Relaxed structures from a DFT study of C at the Σ11 (113)[1-10] symmetric tilt grain boundary in fcc Ir

They can include metastable forms and reference structures, such as a clean host or a free molecule. Learned potentials proposed many of the starting structures, and made any amorphous part.

A bicrystal and its third vector (CIr154), relaxed in r2SCAN:
155
Lattice="9.5158 -4.5086 -0.0004 0 9.0173 0.0008 0 0.0022 25.8196" pbc="T T T"
Ir 7.478 -2.273 -0.002
Ir 0.681 2.238 -0.001
Ir 3.399 2.238 -0.001
Ir 6.117 2.236 -0.001
Ir 8.837 2.237 0
Ir 2.04 6.747 0
Ir 4.758 6.745 0
Ir 2.04 0.211 1.292
Ir 4.76 0.209 1.29
Ir 7.479 0.209 1.289
Ir 0.681 4.719 1.293
Ir 3.398 4.719 1.292
Ir 6.116 4.718 1.289
Ir 8.836 4.718 1.29
Ir 6.12 -1.833 2.34
Ir 8.837 -1.832 2.34
Ir 2.04 2.676 2.339
Ir 4.758 2.676 2.341
Ir 7.476 2.676 2.341
Ir 0.68 7.186 2.343
Ir 3.4 7.186 2.343
Ir 0.678 0.624 3.556
Ir 3.401 0.624 3.556
Ir 6.121 0.624 3.552
Ir 8.837 0.626 3.556
Ir 2.04 5.133 3.559
Ir 4.758 5.134 3.556
Ir 7.474 5.133 3.552
Ir 4.761 -1.434 4.697
Ir 7.479 -1.433 4.695
Ir 0.68 3.075 4.696
Ir 3.399 3.075 4.697
Ir 6.117 3.076 4.695
Ir 8.834 3.075 4.698
Ir 2.04 7.582 4.696
Ir 8.833 -3.479 5.862
Ir 2.04 1.027 5.856
Ir 4.763 1.03 5.862
Ir 7.478 1.033 5.865
Ir 0.68 5.539 5.868
Ir 3.4 5.539 5.868
Ir 6.118 5.541 5.865
Ir 3.405 -1.026 7.017
Ir 6.125 -1.019 7.016
Ir 8.834 -1.019 7.017
Ir 2.04 3.486 7.014
Ir 4.762 3.489 7.018
Ir 7.471 3.489 7.017
Ir 0.674 7.991 7.018
Ir 7.472 -3.068 8.189
Ir 0.664 1.429 8.166
Ir 3.415 1.429 8.166
Ir 6.123 1.44 8.189
Ir 8.834 1.439 8.192
Ir 2.04 5.946 8.187
Ir 4.761 5.947 8.192
Ir 2.04 -0.639 9.297
Ir 4.763 -0.619 9.33
Ir 7.478 -0.615 9.337
Ir 0.668 3.903 9.335
Ir 3.412 3.903 9.335
Ir 6.118 3.894 9.338
Ir 8.832 3.889 9.331
Ir 2.04 1.904 10.374
Ir 8.798 -2.662 10.528
Ir 4.798 1.847 10.529
Ir 0.677 6.338 10.55
Ir 3.403 6.339 10.549
Ir 6.11 -2.672 10.564
Ir 7.486 1.837 10.565
Ir 0.632 -0.259 11.623
Ir 3.448 -0.259 11.622
Ir 6.121 -0.198 11.614
Ir 8.839 -0.21 11.624
Ir 2.04 4.33 11.614
Ir 4.756 4.298 11.625
Ir 7.475 4.31 11.615
C 2.04 1.084 12.157
Ir 4.764 -2.237 12.926
Ir 7.481 -2.235 12.914
Ir 6.115 2.274 12.914
Ir 8.832 2.272 12.927
Ir 2.04 6.765 12.938
Ir 0.626 2.282 12.973
Ir 3.453 2.283 12.973
Ir 6.119 -0.197 14.211
Ir 8.829 -0.179 14.221
Ir 2.04 4.33 14.222
Ir 4.766 4.329 14.222
Ir 7.476 4.312 14.212
Ir 0.666 -0.226 14.254
Ir 3.413 -0.226 14.253
Ir 6.126 -2.655 15.273
Ir 8.827 -2.662 15.29
Ir 2.04 1.843 15.308
Ir 4.768 1.846 15.29
Ir 7.469 1.854 15.274
Ir 0.677 6.343 15.28
Ir 3.403 6.343 15.28
Ir 2.04 -0.619 16.501
Ir 4.765 -0.615 16.496
Ir 7.475 -0.611 16.488
Ir 0.678 3.892 16.49
Ir 3.401 3.892 16.49
Ir 6.12 3.898 16.488
Ir 8.83 3.893 16.497
Ir 7.476 -3.061 17.631
Ir 0.677 1.443 17.637
Ir 3.402 1.443 17.637
Ir 6.119 1.448 17.632
Ir 8.835 1.445 17.634
Ir 2.04 5.952 17.634
Ir 4.761 5.953 17.634
Ir 3.399 -1.018 18.803
Ir 6.119 -1.016 18.801
Ir 8.836 -1.016 18.799
Ir 2.04 3.491 18.799
Ir 4.759 3.492 18.8
Ir 7.476 3.493 18.802
Ir 0.68 7.999 18.804
Ir 8.835 -3.476 19.956
Ir 2.04 1.035 19.956
Ir 4.76 1.033 19.956
Ir 7.477 1.033 19.957
Ir 0.679 5.542 19.954
Ir 3.4 5.542 19.954
Ir 6.118 5.541 19.957
Ir 4.76 -1.43 21.124
Ir 7.479 -1.43 21.123
Ir 0.68 3.079 21.122
Ir 3.399 3.079 21.123
Ir 6.117 3.079 21.124
Ir 8.835 3.079 21.124
Ir 2.04 7.587 21.123
Ir 0.68 0.63 22.262
Ir 3.4 0.63 22.262
Ir 6.119 0.629 22.265
Ir 8.838 0.629 22.264
Ir 2.04 5.138 22.261
Ir 4.757 5.138 22.264
Ir 7.476 5.138 22.265
Ir 6.118 -1.829 23.479
Ir 8.838 -1.829 23.479
Ir 2.04 2.68 23.478
Ir 4.757 2.68 23.48
Ir 7.477 2.68 23.479
Ir 0.681 7.189 23.478
Ir 3.398 7.189 23.477
Ir 2.04 0.212 24.528
Ir 4.758 0.213 24.528
Ir 7.478 0.213 24.529
Ir 0.681 4.722 24.528
Ir 3.398 4.722 24.528
Ir 6.117 4.721 24.529
Ir 8.837 4.722 24.528

A bicrystal and its third vector (Ir154), relaxed in r2SCAN:
154
Lattice="9.5158 -4.5086 0 0 9.0173 0 0 0 25.7616" pbc="T T T"
Ir 7.477 -2.276 0
Ir 0.68 2.233 0
Ir 3.399 2.233 0
Ir 6.117 2.233 0
Ir 8.836 2.233 0
Ir 2.039 6.741 0
Ir 4.758 6.741 0
Ir 2.039 0.204 1.291
Ir 4.758 0.204 1.291
Ir 7.477 0.204 1.291
Ir 0.68 4.713 1.291
Ir 3.399 4.713 1.291
Ir 6.117 4.713 1.291
Ir 8.836 4.713 1.291
Ir 6.117 -1.838 2.34
Ir 8.836 -1.838 2.34
Ir 2.039 2.671 2.34
Ir 4.758 2.671 2.34
Ir 7.477 2.671 2.34
Ir 0.68 7.18 2.34
Ir 3.399 7.18 2.34
Ir 0.68 0.62 3.556
Ir 3.399 0.62 3.556
Ir 6.117 0.62 3.556
Ir 8.836 0.62 3.556
Ir 2.039 5.129 3.556
Ir 4.758 5.129 3.556
Ir 7.477 5.129 3.556
Ir 4.758 -1.438 4.696
Ir 7.477 -1.438 4.696
Ir 0.68 3.07 4.696
Ir 3.399 3.07 4.696
Ir 6.117 3.07 4.696
Ir 8.836 3.07 4.696
Ir 2.039 7.579 4.696
Ir 8.836 -3.483 5.863
Ir 2.039 1.025 5.863
Ir 4.758 1.025 5.863
Ir 7.477 1.025 5.863
Ir 0.68 5.534 5.863
Ir 3.399 5.534 5.863
Ir 6.117 5.534 5.863
Ir 3.399 -1.025 7.017
Ir 6.117 -1.025 7.017
Ir 8.836 -1.025 7.017
Ir 2.039 3.483 7.017
Ir 4.758 3.483 7.017
Ir 7.477 3.483 7.017
Ir 0.68 7.992 7.017
Ir 7.477 -3.07 8.185
Ir 0.68 1.438 8.185
Ir 3.399 1.438 8.185
Ir 6.117 1.438 8.185
Ir 8.836 1.438 8.185
Ir 2.039 5.947 8.185
Ir 4.758 5.947 8.185
Ir 2.039 -0.62 9.325
Ir 4.758 -0.62 9.325
Ir 7.477 -0.62 9.325
Ir 0.68 3.888 9.325
Ir 3.399 3.888 9.325
Ir 6.117 3.888 9.325
Ir 8.836 3.888 9.325
Ir 6.117 -2.671 10.54
Ir 8.836 -2.671 10.54
Ir 2.039 1.838 10.54
Ir 4.758 1.838 10.54
Ir 7.477 1.838 10.54
Ir 0.68 6.346 10.54
Ir 3.399 6.346 10.54
Ir 0.68 -0.204 11.59
Ir 3.399 -0.204 11.59
Ir 6.117 -0.204 11.59
Ir 8.836 -0.204 11.59
Ir 2.039 4.305 11.59
Ir 4.758 4.305 11.59
Ir 7.477 4.305 11.59
Ir 4.758 -2.233 12.881
Ir 7.477 -2.233 12.881
Ir 0.68 2.276 12.881
Ir 3.399 2.276 12.881
Ir 6.117 2.276 12.881
Ir 8.836 2.276 12.881
Ir 2.039 6.785 12.881
Ir 0.68 -0.204 14.172
Ir 3.399 -0.204 14.172
Ir 6.117 -0.204 14.172
Ir 8.836 -0.204 14.172
Ir 2.039 4.305 14.172
Ir 4.758 4.305 14.172
Ir 7.477 4.305 14.172
Ir 6.117 -2.671 15.221
Ir 8.836 -2.671 15.221
Ir 2.039 1.838 15.221
Ir 4.758 1.838 15.221
Ir 7.477 1.838 15.221
Ir 0.68 6.346 15.221
Ir 3.399 6.346 15.221
Ir 2.039 -0.62 16.437
Ir 4.758 -0.62 16.437
Ir 7.477 -0.62 16.437
Ir 0.68 3.888 16.437
Ir 3.399 3.888 16.437
Ir 6.117 3.888 16.437
Ir 8.836 3.888 16.437
Ir 7.477 -3.07 17.577
Ir 0.68 1.438 17.577
Ir 3.399 1.438 17.577
Ir 6.117 1.438 17.577
Ir 8.836 1.438 17.577
Ir 2.039 5.947 17.577
Ir 4.758 5.947 17.577
Ir 3.399 -1.025 18.744
Ir 6.117 -1.025 18.744
Ir 8.836 -1.025 18.744
Ir 2.039 3.483 18.744
Ir 4.758 3.483 18.744
Ir 7.477 3.483 18.744
Ir 0.68 7.992 18.744
Ir 8.836 -3.483 19.898
Ir 2.039 1.025 19.898
Ir 4.758 1.025 19.898
Ir 7.477 1.025 19.898
Ir 0.68 5.534 19.898
Ir 3.399 5.534 19.898
Ir 6.117 5.534 19.898
Ir 4.758 -1.438 21.066
Ir 7.477 -1.438 21.066
Ir 0.68 3.07 21.066
Ir 3.399 3.07 21.066
Ir 6.117 3.07 21.066
Ir 8.836 3.07 21.066
Ir 2.039 7.579 21.066
Ir 0.68 0.62 22.205
Ir 3.399 0.62 22.205
Ir 6.117 0.62 22.205
Ir 8.836 0.62 22.205
Ir 2.039 5.129 22.205
Ir 4.758 5.129 22.205
Ir 7.477 5.129 22.205
Ir 6.117 -1.838 23.421
Ir 8.836 -1.838 23.421
Ir 2.039 2.671 23.421
Ir 4.758 2.671 23.421
Ir 7.477 2.671 23.421
Ir 0.68 7.18 23.421
Ir 3.399 7.18 23.421
Ir 2.039 0.204 24.471
Ir 4.758 0.204 24.471
Ir 7.477 0.204 24.471
Ir 0.68 4.713 24.471
Ir 3.399 4.713 24.471
Ir 6.117 4.713 24.471
Ir 8.836 4.713 24.471

A bicrystal and its third vector (CIr66), relaxed in r2SCAN:
67
Lattice="4.0782 -4.5086 0.0002 4.0782 4.5086 -0.0002 0 -0.0014 25.9024" pbc="T T T"
Ir 2.04 0.207 1.286
Ir 4.759 0.208 1.284
Ir 7.479 0.208 1.284
Ir 3.4 -1.833 2.34
Ir 6.119 -1.834 2.337
Ir 4.759 2.676 2.34
Ir 6.119 0.62 3.547
Ir 0.68 0.623 3.552
Ir 3.401 0.623 3.552
Ir 2.04 -1.437 4.691
Ir 4.759 -1.434 4.693
Ir 3.4 3.074 4.693
Ir 3.4 -3.479 5.861
Ir 2.04 1.03 5.859
Ir 4.759 1.03 5.861
Ir 3.403 -1.023 7.013
Ir 6.119 -1.02 7.009
Ir 4.756 3.486 7.013
Ir 4.747 -3.081 8.172
Ir 3.412 1.428 8.172
Ir 6.119 1.433 8.181
Ir 2.04 -0.634 9.312
Ir 4.745 -0.608 9.342
Ir 7.492 -0.608 9.342
Ir 2.04 1.901 10.395
Ir 3.377 -2.672 10.537
Ir 4.782 1.836 10.537
Ir 6.119 -0.173 11.645
Ir 0.628 -0.266 11.667
Ir 3.453 -0.265 11.667
C 2.04 1.079 12.185
Ir 2.04 -2.255 12.985
Ir 4.707 -2.245 13.036
Ir 3.452 2.264 13.035
Ir 0.671 -0.213 14.324
Ir 3.408 -0.213 14.324
Ir 6.118 -0.183 14.277
Ir 3.393 -2.676 15.365
Ir 4.765 1.833 15.364
Ir 2.04 1.855 15.381
Ir 2.04 -0.617 16.573
Ir 4.763 -0.623 16.571
Ir 7.473 -0.623 16.571
Ir 4.757 -3.072 17.712
Ir 3.401 1.436 17.711
Ir 6.118 1.444 17.71
Ir 3.4 -1.023 18.88
Ir 6.118 -1.018 18.88
Ir 4.758 3.486 18.88
Ir 3.4 -3.483 20.034
Ir 2.04 1.029 20.031
Ir 4.758 1.026 20.034
Ir 2.04 -1.435 21.201
Ir 4.758 -1.437 21.205
Ir 3.399 3.071 21.204
Ir 0.681 0.621 22.342
Ir 3.399 0.621 22.342
Ir 6.118 0.622 22.342
Ir 3.4 -1.836 23.556
Ir 6.118 -1.835 23.556
Ir 4.758 2.673 23.556
Ir 2.04 0.205 24.606
Ir 4.757 0.207 24.606
Ir 7.479 0.207 24.606
Ir 4.759 -2.277 25.899
Ir 3.4 2.232 25.898
Ir 6.118 2.231 25.897

A bicrystal and its third vector (Ir66), relaxed in r2SCAN:
66
Lattice="4.0782 -4.5086 0 4.0782 4.5086 0 0 0 25.7619" pbc="T T T"
Ir 4.758 -2.278 0
Ir 3.399 2.23 0
Ir 6.117 2.23 0
Ir 2.039 0.204 1.291
Ir 4.758 0.204 1.291
Ir 7.477 0.204 1.291
Ir 3.399 -1.837 2.341
Ir 6.117 -1.837 2.341
Ir 4.758 2.671 2.341
Ir 0.68 0.619 3.556
Ir 3.399 0.619 3.556
Ir 6.117 0.619 3.556
Ir 2.039 -1.438 4.695
Ir 4.758 -1.438 4.695
Ir 3.399 3.07 4.695
Ir 3.399 -3.484 5.864
Ir 2.039 1.025 5.864
Ir 4.758 1.025 5.864
Ir 3.399 -1.025 7.017
Ir 6.117 -1.025 7.017
Ir 4.758 3.484 7.017
Ir 4.758 -3.07 8.186
Ir 3.399 1.438 8.186
Ir 6.117 1.438 8.186
Ir 2.039 -0.619 9.325
Ir 4.758 -0.619 9.325
Ir 7.477 -0.619 9.325
Ir 3.399 -2.671 10.54
Ir 2.039 1.837 10.54
Ir 4.758 1.837 10.54
Ir 0.68 -0.204 11.59
Ir 3.399 -0.204 11.59
Ir 6.117 -0.204 11.59
Ir 2.039 -2.23 12.881
Ir 4.758 -2.23 12.881
Ir 3.399 2.278 12.881
Ir 0.68 -0.204 14.172
Ir 3.399 -0.204 14.172
Ir 6.117 -0.204 14.172
Ir 3.399 -2.671 15.222
Ir 2.039 1.837 15.222
Ir 4.758 1.837 15.222
Ir 2.039 -0.619 16.437
Ir 4.758 -0.619 16.437
Ir 7.477 -0.619 16.437
Ir 4.758 -3.07 17.576
Ir 3.399 1.438 17.576
Ir 6.117 1.438 17.576
Ir 3.399 -1.025 18.745
Ir 6.117 -1.025 18.745
Ir 4.758 3.484 18.745
Ir 3.399 -3.484 19.898
Ir 2.039 1.025 19.898
Ir 4.758 1.025 19.898
Ir 2.039 -1.438 21.067
Ir 4.758 -1.438 21.067
Ir 3.399 3.07 21.067
Ir 0.68 0.619 22.205
Ir 3.399 0.619 22.205
Ir 6.117 0.619 22.205
Ir 3.399 -1.837 23.421
Ir 6.117 -1.837 23.421
Ir 4.758 2.671 23.421
Ir 2.039 0.204 24.47
Ir 4.758 0.204 24.47
Ir 7.477 0.204 24.47

A bicrystal and its third vector (CIr22), relaxed in r2SCAN:
23
Lattice="2.7188 0 0.0001 1.3594 4.5086 -0.0062 0.0009 -0.0358 26.3308" pbc="T T T"
Ir 2.039 0.204 1.271
Ir 2.039 2.675 2.325
Ir 0.679 0.619 3.536
Ir 3.398 3.066 4.687
Ir 2.039 1.028 5.84
Ir 2.039 3.487 7.003
Ir 0.679 1.401 8.149
Ir 3.398 3.882 9.32
Ir 2.039 1.9 10.416
Ir 2.04 4.208 11.886
C 2.04 1.198 12.249
Ir 0.681 2.199 13.476
Ir 2.041 4.224 14.712
Ir 2.041 1.764 15.806
Ir 3.4 3.816 16.987
Ir 0.681 1.36 18.127
Ir 2.041 3.417 19.29
Ir 2.041 0.959 20.45
Ir 3.4 3.002 21.616
Ir 0.681 0.55 22.757
Ir 2.04 2.603 23.973
Ir 2.04 0.137 25.02
Ir 0.68 2.195 26.314

A bicrystal and its third vector (Ir22), relaxed in r2SCAN:
{"group": "Cmcm", "cell": {"a": 2.719, "b": 9.017, "c": 25.761}, "sites": [["Ir", "4c", 0, 0.0023, 0.25], ["Ir", "8f", 0, 0.0906, 0.5678], ["Ir", "8f", 0, 0.1811, 0.1119], ["Ir", "8f", 0, 0.2729, 0.6999], ["Ir", "8f", 0, 0.3638, 0.5224], ["Ir", "8f", 0, 0.4536, 0.1592]]}
